Relaxed structures: P41212 SiO2(100) on I-42d ZnSnAs2(110)

3 cells of SiO2(100) on 2 of ZnSnAs2(110), with [011] along [1-10]; the film is strained by −1.4% and −3.5% in the plane and +0.2% along its normal. The learned potential PET-MAD placed the film on the substrate, for up to three pairs of terminations. DFT then relaxed up to 6 Å on each side of the interface, with the rest of the substrate held and the rest of the film rigid, and the same atoms of each slab alone.

The interface (44 As, 96 O, 48 Si, 22 Sn and 22 Zn atoms), relaxed in r2SCAN+rVV10:
232
Lattice="4.7749 6.7572 0 -9.5624 6.7572 0 0 0 56" pbc="T T F"
As -6.959 7.546 7.401
As 0.21 7.546 7.401
As -2.312 4.075 7.456
As -4.705 10.832 7.456
Sn -9.188 6.585 8.084
Sn -2.019 6.585 8.084
Zn -6.889 9.847 8.119
Zn 0.28 9.847 8.119
As -5.923 4.325 9.636
As 1.245 4.325 9.636
Zn -6.056 6.801 9.582
Zn 1.112 6.801 9.582
Sn -1.184 3.35 9.708
Sn -3.578 10.108 9.708
As -3.691 7.495 9.841
As 3.478 7.495 9.841
As -7.218 7.519 11.671
As -0.05 7.519 11.671
Sn -4.774 3.385 11.792
Zn -2.385 6.745 11.811
Sn -7.168 10.142 11.792
Zn -4.779 13.503 11.811
As -2.319 4.293 11.898
As -4.713 11.051 11.898
As -1.139 0.924 13.758
As -3.533 7.681 13.758
Zn -1.197 3.379 13.855
Sn -5.978 6.757 13.855
Sn 1.191 6.757 13.855
Zn -3.591 10.136 13.855
As 1.136 4.144 13.953
As -1.258 10.901 13.953
As -2.448 4.144 15.827
As -4.842 10.901 15.827
Sn 0 0 15.924
Zn -4.781 3.379 15.924
Zn 2.388 3.379 15.924
Sn -2.394 6.757 15.924
As -7.117 7.681 16.021
As 0.051 7.681 16.021
As -5.92 4.303 17.895
As 1.248 4.303 17.895
Sn -1.197 3.379 17.993
Zn -5.978 6.757 17.993
Zn 1.191 6.757 17.993
Sn -3.591 10.136 17.993
As -3.645 7.522 18.09
As 3.523 7.522 18.09
As -7.229 7.522 19.964
As -0.061 7.522 19.964
Zn 0 0 20.061
Sn -4.781 3.379 20.061
Sn 2.388 3.379 20.061
Zn -2.394 6.757 20.061
As -2.336 4.303 20.158
As -4.73 11.06 20.158
As -1.139 0.924 22.032
As -3.533 7.681 22.032
Zn -1.197 3.379 22.13
Sn -5.978 6.757 22.13
Sn 1.191 6.757 22.13
Zn -3.591 10.136 22.13
As 1.136 4.144 22.227
As -1.258 10.901 22.227
As -4.871 10.921 24.021
Sn -0.008 0.011 24.174
Zn -4.703 3.376 24.16
Zn 2.357 3.41 24.245
As -2.359 4.078 24.16
Sn -2.413 6.685 24.163
As -7.128 7.7 24.338
As -0.005 7.678 24.284
Sn -3.476 10.079 26.038
As -5.826 4.317 26.109
Sn -1.053 3.343 26.346
As 1.349 4.361 26.306
Zn 1.005 6.799 26.329
As -3.705 7.503 26.255
As 3.339 7.5 26.265
Zn -6.073 6.714 26.362
Zn -4.786 13.017 27.679
Sn -4.679 3.508 28.326
As -2.278 4.746 28.283
As -7.532 7.452 28.295
Sn -6.801 9.967 28.261
As -4.322 10.727 28.331
Zn -2.593 7.324 28.413
As -0.09 7.698 28.35
O -1.38 4.351 29.816
O -5.661 4.094 29.943
O 2.775 3.983 30.107
O 4.347 6.32 30.244
Si -8.433 6.828 30.41
Si -3.791 7.132 30.433
O -5.373 6.715 30.544
Si 0.653 7.276 30.554
O 1.849 6.245 30.777
Si 3.168 5.33 30.874
Si -6.024 5.281 30.96
O -7.633 5.551 30.967
Si -1.621 5.316 31.133
O -0.706 6.646 31.14
O -3.151 5.787 31.164
O -8.358 8.137 31.353
O -3.551 8.428 31.381
O 1.091 8.589 31.403
O -5.987 11.707 32.401
O -1.299 4.561 32.483
O -5.695 4.894 32.496
Si -7.98 8.629 32.853
Si -3.226 8.771 32.917
Si 1.524 8.684 32.974
O -6.44 9.101 32.953
O -1.651 9.124 33.056
O -1.659 2.096 33.201
O 0.722 3.163 33.302
O -4.064 10.098 33.318
Si -5.637 10.451 33.376
Si -0.841 3.457 33.529
Si -0.764 10.403 33.493
O -3.978 3.234 33.558
O -8.349 7.394 33.821
O 1.069 7.364 33.78
O -3.622 7.494 33.833
O -5.977 10.837 34.908
O -1.122 4.011 35.012
O -1.18 10.798 34.991
Si -8.71 7.008 35.342
Si -3.931 7.008 35.342
Si 0.848 7.008 35.342
O -5.482 6.625 35.544
O -0.703 6.625 35.544
O 4.077 6.625 35.544
O -7.87 5.682 35.712
O -3.091 5.682 35.712
O 1.688 5.682 35.712
Si -6.319 5.294 35.91
Si -1.54 5.294 35.91
Si 3.239 5.294 35.91
O -8.325 8.255 36.287
O -3.546 8.255 36.287
O 1.233 8.255 36.287
O -6.068 4.87 37.442
O -1.289 4.87 37.442
O -6.073 11.627 37.442
Si -8.075 8.67 37.823
Si -3.296 8.67 37.823
Si 1.483 8.67 37.823
O -1.741 2.295 38.027
O -6.525 9.053 38.027
O -1.745 9.053 38.027
O -4.133 3.238 38.194
O 0.647 3.238 38.194
O -4.137 9.996 38.194
Si -0.903 3.626 38.392
Si -5.687 10.383 38.392
Si -0.908 10.383 38.392
O -8.459 7.421 38.768
O -3.68 7.421 38.768
O 1.099 7.421 38.768
O -1.157 4.049 39.924
O -5.94 10.806 39.924
O -1.161 10.806 39.924
Si -8.71 7.008 40.304
Si -3.931 7.008 40.304
Si 0.848 7.008 40.304
O -5.482 6.625 40.507
O -0.703 6.625 40.507
O 4.077 6.625 40.507
O -7.87 5.682 40.675
O -3.091 5.682 40.675
O 1.688 5.682 40.675
Si -6.319 5.294 40.873
Si -1.54 5.294 40.873
Si 3.239 5.294 40.873
O -8.325 8.255 41.25
O -3.546 8.255 41.25
O 1.233 8.255 41.25
O -6.068 4.87 42.405
O -1.289 4.87 42.405
O -6.073 11.627 42.405
Si -8.075 8.67 42.786
Si -3.296 8.67 42.786
Si 1.483 8.67 42.786
O -1.741 2.295 42.99
O -6.525 9.053 42.99
O -1.745 9.053 42.99
O -4.133 3.238 43.157
O 0.647 3.238 43.157
O -4.137 9.996 43.157
Si -0.903 3.626 43.354
Si -5.687 10.383 43.354
Si -0.908 10.383 43.354
O -8.459 7.421 43.731
O -3.68 7.421 43.731
O 1.099 7.421 43.731
O -1.162 4.065 44.891
O -5.945 10.822 44.891
O -1.166 10.822 44.891
Si -8.719 7.055 45.281
Si -3.94 7.055 45.281
Si 0.839 7.055 45.281
O -5.501 6.663 45.467
O -0.722 6.663 45.467
O 4.058 6.663 45.467
O -7.895 5.7 45.645
O -3.116 5.7 45.645
O 1.663 5.7 45.645
Si -6.343 5.342 45.804
Si -1.564 5.342 45.804
Si 3.215 5.342 45.804
O -8.331 8.338 46.171
O -3.552 8.338 46.171
O 1.227 8.338 46.171
O -5.997 4.797 47.319
O -1.218 4.796 47.319
O -6.001 11.554 47.319
Si -0.717 3.376 47.765
Si -8.044 8.371 47.817
Si -3.264 8.371 47.817
Si 1.515 8.371 47.817
Si -5.5 10.134 47.765
Si -0.721 10.133 47.765
O -1.681 2.167 47.908
O -6.464 8.925 47.908
O -1.685 8.925 47.908
O -4.011 3.121 48.171
O 0.768 3.12 48.171
O -4.015 9.878 48.171
O -8.395 7.109 48.589
O -3.616 7.109 48.589
O 1.163 7.109 48.589

The strained slab of P41212 SiO2(100) alone (96 O and 48 Si atoms), relaxed in r2SCAN+rVV10:
144
Lattice="4.7749 6.7572 0 -9.5624 6.7572 0 0 0 32" pbc="T T F"
O -1.15 3.702 6.868
O -5.934 10.464 6.863
O -1.156 10.458 6.867
O -5.556 6.481 7.206
O -0.778 6.484 7.212
O 4.001 6.487 7.207
O -3.105 5.549 7.422
O 1.674 5.554 7.427
O -3.109 12.312 7.428
Si -8.843 6.763 7.545
Si -4.063 6.758 7.544
Si 0.716 6.763 7.546
Si -6.316 4.991 7.577
Si -1.536 4.991 7.577
Si 3.243 4.994 7.576
O -8.354 8.175 8.021
O -3.574 8.169 8.021
O 1.205 8.175 8.02
O -6.08 4.98 9.23
O -1.308 4.979 9.23
O 3.478 4.979 9.229
Si -8.043 8.725 9.537
Si -3.262 8.723 9.536
Si 1.516 8.724 9.536
O -1.709 2.32 9.722
O -6.493 9.078 9.722
O -1.712 9.077 9.722
O -4.102 3.291 9.867
O 0.675 3.292 9.866
O -4.107 10.047 9.863
Si -0.886 3.676 10.078
Si -5.667 10.432 10.077
Si -0.888 10.432 10.078
O -8.457 7.45 10.449
O -3.677 7.449 10.449
O 1.101 7.449 10.449
O -1.123 4.033 11.639
O -5.903 10.791 11.638
O -1.127 10.79 11.638
Si -8.701 7.01 11.987
Si -3.922 7.01 11.987
Si 0.857 7.01 11.987
O -5.473 6.626 12.19
O -0.694 6.626 12.19
O 4.085 6.626 12.19
O -7.861 5.683 12.357
O -3.082 5.683 12.357
O 1.697 5.683 12.357
Si -6.311 5.296 12.555
Si -1.532 5.296 12.555
Si 3.248 5.296 12.555
O -8.316 8.256 12.933
O -3.537 8.256 12.933
O 1.242 8.256 12.933
O -6.06 4.871 14.088
O -1.281 4.871 14.088
O -6.064 11.628 14.088
Si -8.067 8.671 14.469
Si -3.288 8.671 14.469
Si 1.492 8.671 14.469
O -1.733 2.297 14.672
O -6.516 9.054 14.672
O -1.737 9.054 14.672
O -4.124 3.24 14.839
O 0.655 3.24 14.839
O -4.128 9.997 14.839
Si -0.895 3.627 15.037
Si -5.678 10.384 15.037
Si -0.899 10.384 15.037
O -8.45 7.423 15.413
O -3.671 7.423 15.413
O 1.108 7.423 15.413
O -1.148 4.051 16.57
O -5.931 10.808 16.57
O -1.152 10.808 16.57
Si -8.701 7.01 16.95
Si -3.922 7.01 16.95
Si 0.857 7.01 16.95
O -5.473 6.626 17.152
O -0.694 6.626 17.152
O 4.085 6.626 17.152
O -7.861 5.683 17.32
O -3.082 5.683 17.32
O 1.697 5.683 17.32
Si -6.311 5.296 17.518
Si -1.532 5.296 17.518
Si 3.248 5.296 17.518
O -8.316 8.256 17.895
O -3.537 8.256 17.895
O 1.242 8.256 17.895
O -6.06 4.871 19.05
O -1.281 4.871 19.05
O -6.064 11.628 19.05
Si -8.067 8.671 19.431
Si -3.288 8.671 19.431
Si 1.492 8.671 19.431
O -1.733 2.297 19.635
O -6.516 9.054 19.635
O -1.737 9.054 19.635
O -4.124 3.24 19.802
O 0.655 3.24 19.802
O -4.128 9.997 19.802
Si -0.895 3.627 20
Si -5.678 10.384 20
Si -0.899 10.384 20
O -8.45 7.423 20.376
O -3.671 7.423 20.376
O 1.108 7.423 20.376
O -1.153 4.066 21.536
O -5.936 10.823 21.536
O -1.157 10.823 21.536
Si -8.71 7.056 21.926
Si -3.931 7.056 21.926
Si 0.848 7.056 21.926
O -5.492 6.664 22.112
O -0.713 6.664 22.112
O 4.066 6.664 22.112
O -7.887 5.701 22.29
O -3.108 5.701 22.29
O 1.671 5.701 22.29
Si -6.335 5.343 22.45
Si -1.556 5.343 22.45
Si 3.224 5.343 22.45
O -8.323 8.34 22.816
O -3.544 8.34 22.816
O 1.236 8.34 22.816
O -5.989 4.798 23.964
O -1.209 4.798 23.964
O -5.993 11.555 23.964
Si -0.708 3.378 24.41
Si -5.492 10.135 24.41
Si -0.712 10.135 24.41
Si -8.035 8.373 24.463
Si -3.256 8.373 24.463
Si 1.523 8.373 24.463
O -1.672 2.169 24.554
O -6.455 8.926 24.554
O -1.676 8.926 24.554
O -4.002 3.122 24.816
O 0.777 3.122 24.816
O -4.006 9.879 24.816
O -8.387 7.11 25.234
O -3.608 7.11 25.234
O 1.171 7.11 25.234

The interface (44 As, 96 O, 48 Si, 22 Sn and 22 Zn atoms), relaxed in r2SCAN+rVV10:
232
Lattice="4.7749 6.7572 0 -9.5624 6.7572 0 0 0 56" pbc="T T F"
As -2.312 4.075 6.736
As -6.959 7.546 6.681
As 0.21 7.546 6.681
As -4.705 10.832 6.736
Sn -9.188 6.585 7.364
Sn -2.019 6.585 7.364
Zn -6.889 9.847 7.399
Zn 0.28 9.847 7.399
As -5.923 4.325 8.916
As 1.245 4.325 8.916
Zn -6.056 6.801 8.863
Zn 1.112 6.801 8.863
Sn -1.184 3.35 8.989
Sn -3.578 10.108 8.989
As -3.691 7.495 9.122
As 3.478 7.495 9.122
As -7.218 7.519 10.951
As -0.05 7.519 10.951
Sn -4.774 3.385 11.072
Zn -2.385 6.745 11.091
Sn -7.168 10.142 11.072
Zn -4.779 13.503 11.091
As -2.319 4.293 11.178
As -4.713 11.051 11.178
As -1.139 0.924 13.039
As -3.533 7.681 13.039
Zn -1.197 3.379 13.136
Sn -5.978 6.757 13.136
Sn 1.191 6.757 13.136
Zn -3.591 10.136 13.136
As 1.136 4.144 13.233
As -1.258 10.901 13.233
As -2.448 4.144 15.107
As -4.842 10.901 15.107
Sn 0 0 15.204
Zn -4.781 3.379 15.204
Zn 2.388 3.379 15.204
Sn -2.394 6.757 15.204
As -7.117 7.681 15.302
As 0.051 7.681 15.302
As -5.92 4.303 17.176
As 1.248 4.303 17.176
Sn -1.197 3.379 17.273
Zn -5.978 6.757 17.273
Zn 1.191 6.757 17.273
Sn -3.591 10.136 17.273
As -3.645 7.522 17.37
As 3.523 7.522 17.37
As -7.229 7.522 19.244
As -0.061 7.522 19.244
Zn 0 0 19.341
Sn -4.781 3.379 19.341
Sn 2.388 3.379 19.341
Zn -2.394 6.757 19.341
As -2.336 4.303 19.439
As -4.73 11.06 19.439
As -1.139 0.924 21.313
As -3.533 7.681 21.313
Zn -1.197 3.379 21.41
Sn -5.978 6.757 21.41
Sn 1.191 6.757 21.41
Zn -3.591 10.136 21.41
As 1.136 4.144 21.507
As -1.258 10.901 21.507
As -4.892 10.894 23.325
Sn -2.392 6.624 23.39
Sn 4.766 6.746 23.431
Zn -4.727 3.439 23.54
As -2.327 4.017 23.528
As -0.021 7.718 23.49
Zn 2.31 3.436 23.596
As -7.162 7.721 23.573
Sn -3.467 9.999 25.314
As -3.742 7.42 25.409
As -5.861 4.358 25.536
Zn 1.056 6.839 25.453
Zn -6.184 6.819 25.611
As 3.433 7.491 25.576
As 1.365 4.387 25.742
Sn -1.044 3.348 25.801
Zn -4.813 12.841 26.935
As -0.288 7.787 27.324
Zn -2.52 6.733 27.389
As -4.264 10.645 27.631
As -2.424 4.28 27.944
As -6.746 7.553 27.912
Sn -6.794 10.163 27.881
Sn -5.115 3.653 28.035
O -8.655 7.214 28.285
O 0.887 6.896 28.427
O -4.08 7.021 28.481
Si -8.879 6.589 29.784
O 3.919 6.081 29.852
Si 0.597 6.631 29.982
Si -4.189 6.766 30.031
O -3.179 12.053 30.121
Si 2.945 4.8 30.174
Si -1.894 4.902 30.226
O -0.946 6.212 30.201
Si -6.38 4.926 30.272
O 1.489 5.408 30.538
O -3.368 5.438 30.565
O -5.674 6.352 30.55
O -8.586 7.826 30.774
O 0.936 7.988 30.795
O -3.693 8.076 30.836
O -1.418 3.954 31.436
O -6.074 10.866 31.537
O -1.466 10.77 31.593
Si -8.238 8.185 32.303
Si 1.303 8.221 32.349
Si -3.433 8.248 32.407
O -6.671 8.503 32.506
O -1.892 1.677 32.581
O 0.502 2.753 32.74
Si -1.08 3.071 32.748
O -1.855 8.438 32.684
O 0.533 9.558 32.831
Si -1.057 9.834 32.834
Si -5.837 9.865 32.783
O -4.258 9.547 32.906
O -8.707 6.917 33.176
O -3.957 6.933 33.176
O 0.807 6.928 33.168
O -1.463 3.697 34.186
O -6.285 10.423 34.226
O -1.448 10.41 34.278
Si -9.035 6.546 34.701
Si -4.256 6.546 34.701
Si 0.523 6.546 34.701
O -5.807 6.162 34.904
O -1.028 6.162 34.904
O 3.752 6.162 34.904
O -3.416 5.22 35.071
O 1.363 5.22 35.071
O -3.42 11.977 35.071
Si -6.644 4.832 35.269
Si -1.865 4.832 35.269
Si 2.914 4.832 35.269
O -8.65 7.793 35.647
O -3.871 7.793 35.647
O 0.908 7.793 35.647
O -1.614 4.407 36.802
O -6.398 11.165 36.802
O -1.619 11.165 36.802
Si -8.4 8.207 37.183
Si -3.621 8.207 37.183
Si 1.158 8.207 37.183
O -2.066 1.833 37.386
O -6.85 8.59 37.386
O -2.071 8.59 37.386
O 0.322 2.776 37.553
O -4.462 9.533 37.553
O 0.317 9.533 37.553
Si -1.228 3.163 37.751
Si -6.012 9.921 37.751
Si -1.233 9.921 37.751
O -8.784 6.959 38.127
O -4.005 6.959 38.127
O 0.774 6.959 38.127
O -1.482 3.587 39.283
O -6.265 10.344 39.283
O -1.486 10.344 39.283
Si -9.035 6.546 39.663
Si -4.256 6.546 39.663
Si 0.523 6.546 39.663
O -5.807 6.162 39.866
O -1.028 6.162 39.866
O 3.752 6.162 39.866
O -3.416 5.22 40.034
O 1.363 5.22 40.034
O -3.42 11.977 40.034
Si -6.644 4.832 40.232
Si -1.865 4.832 40.232
Si 2.914 4.832 40.232
O -8.65 7.793 40.609
O -3.871 7.793 40.609
O 0.908 7.793 40.609
O -1.614 4.407 41.764
O -6.398 11.165 41.764
O -1.619 11.165 41.764
Si -8.4 8.207 42.145
Si -3.621 8.207 42.145
Si 1.158 8.207 42.145
O -2.066 1.833 42.349
O -6.85 8.59 42.349
O -2.071 8.59 42.349
O 0.322 2.776 42.516
O -4.462 9.533 42.516
O 0.317 9.533 42.516
Si -1.228 3.163 42.713
Si -6.012 9.921 42.713
Si -1.233 9.921 42.713
O -8.784 6.959 43.09
O -4.005 6.959 43.09
O 0.774 6.959 43.09
O -1.505 3.548 44.261
O -6.288 10.306 44.261
O -1.509 10.306 44.261
Si -9.105 6.449 44.57
Si -4.326 6.449 44.57
Si 0.453 6.449 44.57
O -5.891 6.144 44.721
O -1.112 6.144 44.721
O 3.667 6.144 44.721
O -3.489 5.128 44.927
O 1.29 5.128 44.927
O -3.493 11.885 44.927
Si -6.696 4.813 45.188
Si -1.917 4.813 45.188
Si 2.863 4.813 45.188
O -8.72 7.636 45.625
O -3.941 7.636 45.625
O 0.838 7.636 45.625
Si 1.315 1.914 46.696
O -1.663 4.497 46.726
O 3.116 4.497 46.726
Si -3.469 8.671 46.696
Si 1.31 8.671 46.696
O -1.668 11.254 46.726
O -1.961 1.934 47.095
O -6.744 8.691 47.095
O -1.965 8.691 47.095
O 0.348 2.979 47.25
O -4.435 9.736 47.25
O 0.344 9.736 47.25
Si -1.209 3.333 47.815
Si -5.992 10.091 47.815
Si -1.213 10.091 47.815
O -1.395 3.507 49.304
O -6.178 10.264 49.304
O -1.399 10.264 49.304

The strained slab of P41212 SiO2(100) alone (96 O and 48 Si atoms), relaxed in r2SCAN+rVV10:
144
Lattice="4.7749 6.7572 0 -9.5624 6.7572 0 0 0 34.56" pbc="T T F"
O -3.715 6.847 6.788
O 1.032 6.847 6.783
O -8.47 6.85 6.792
Si -8.943 6.708 8.214
Si -4.17 6.71 8.217
Si 0.603 6.711 8.22
O -5.762 6.298 8.608
O -0.985 6.305 8.633
O 3.8 6.291 8.592
O -3.471 5.373 9.105
O 1.314 5.376 9.098
O -3.471 12.131 9.104
Si -6.705 5.27 9.258
Si -1.931 5.271 9.268
Si 2.855 5.272 9.253
O -8.682 7.92 9.325
O -3.899 7.922 9.324
O 0.894 7.923 9.322
O -1.414 4.226 10.314
O -6.19 10.995 10.312
O -1.411 10.992 10.313
Si -8.329 8.2 10.84
Si -3.55 8.201 10.841
Si 1.232 8.198 10.842
O -1.96 1.748 11.07
O -6.746 8.514 11.057
O -1.967 8.512 11.062
O 0.452 2.757 11.385
Si -1.118 3.073 11.423
O -4.332 9.515 11.384
O 0.448 9.514 11.383
Si -5.902 9.836 11.418
Si -1.122 9.834 11.42
O -8.729 6.926 11.764
O -3.951 6.926 11.764
O 0.825 6.924 11.762
O -1.492 3.603 12.892
O -6.278 10.362 12.888
O -1.496 10.362 12.889
Si -9.033 6.542 13.295
Si -4.253 6.542 13.295
Si 0.526 6.542 13.295
O -5.804 6.159 13.498
O -1.025 6.159 13.498
O 3.754 6.159 13.498
O -3.413 5.216 13.666
O 1.366 5.216 13.666
O -3.418 11.973 13.666
Si -6.642 4.828 13.864
Si -1.863 4.828 13.864
Si 2.916 4.828 13.864
O -8.648 7.789 14.242
O -3.869 7.789 14.242
O 0.911 7.789 14.242
O -1.612 4.404 15.396
O -6.395 11.161 15.396
O -1.616 11.161 15.396
Si -8.398 8.204 15.778
Si -3.619 8.204 15.778
Si 1.16 8.204 15.778
O -2.064 1.829 15.981
O -6.847 8.587 15.981
O -2.068 8.587 15.981
O 0.324 2.772 16.148
O -4.459 9.53 16.148
O 0.32 9.53 16.148
Si -1.226 3.16 16.346
Si -6.009 9.917 16.346
Si -1.23 9.917 16.346
O -8.781 6.955 16.722
O -4.002 6.955 16.722
O 0.777 6.955 16.722
O -1.479 3.583 17.878
O -6.262 10.34 17.878
O -1.483 10.34 17.878
Si -9.033 6.542 18.258
Si -4.253 6.542 18.258
Si 0.526 6.542 18.258
O -5.804 6.159 18.461
O -1.025 6.159 18.461
O 3.754 6.159 18.461
O -3.413 5.216 18.629
O 1.366 5.216 18.629
O -3.418 11.973 18.629
Si -6.642 4.828 18.827
Si -1.863 4.828 18.827
Si 2.916 4.828 18.827
O -8.648 7.789 19.204
O -3.869 7.789 19.204
O 0.911 7.789 19.204
O -1.612 4.404 20.359
O -6.395 11.161 20.359
O -1.616 11.161 20.359
Si -8.398 8.204 20.74
Si -3.619 8.204 20.74
Si 1.16 8.204 20.74
O -2.064 1.829 20.944
O -6.847 8.587 20.944
O -2.068 8.587 20.944
O 0.324 2.772 21.111
O -4.459 9.53 21.111
O 0.32 9.53 21.111
Si -1.226 3.16 21.308
Si -6.009 9.917 21.308
Si -1.23 9.917 21.308
O -8.781 6.955 21.685
O -4.002 6.955 21.685
O 0.777 6.955 21.685
O -1.503 3.545 22.856
O -6.286 10.302 22.856
O -1.507 10.302 22.856
Si -9.103 6.446 23.165
Si -4.324 6.446 23.165
Si 0.456 6.446 23.165
O -5.889 6.14 23.316
O -1.11 6.14 23.316
O 3.67 6.14 23.316
O -3.486 5.124 23.522
O 1.293 5.124 23.522
O -3.49 11.881 23.522
Si -6.693 4.81 23.783
Si -1.914 4.81 23.783
Si 2.865 4.81 23.783
O -8.717 7.632 24.22
O -3.938 7.632 24.22
O 0.841 7.632 24.22
Si 1.317 1.91 25.291
O -1.661 4.493 25.32
O 3.118 4.493 25.32
Si -3.466 8.667 25.291
Si 1.313 8.667 25.291
O -1.665 11.251 25.32
O -1.958 1.93 25.69
O -6.742 8.687 25.69
O -1.962 8.687 25.69
O 0.35 2.976 25.845
O -4.433 9.733 25.845
O 0.346 9.733 25.845
Si -1.206 3.33 26.41
Si -5.99 10.087 26.41
Si -1.21 10.087 26.41
O -1.392 3.503 27.899
O -6.176 10.26 27.899
O -1.397 10.26 27.899
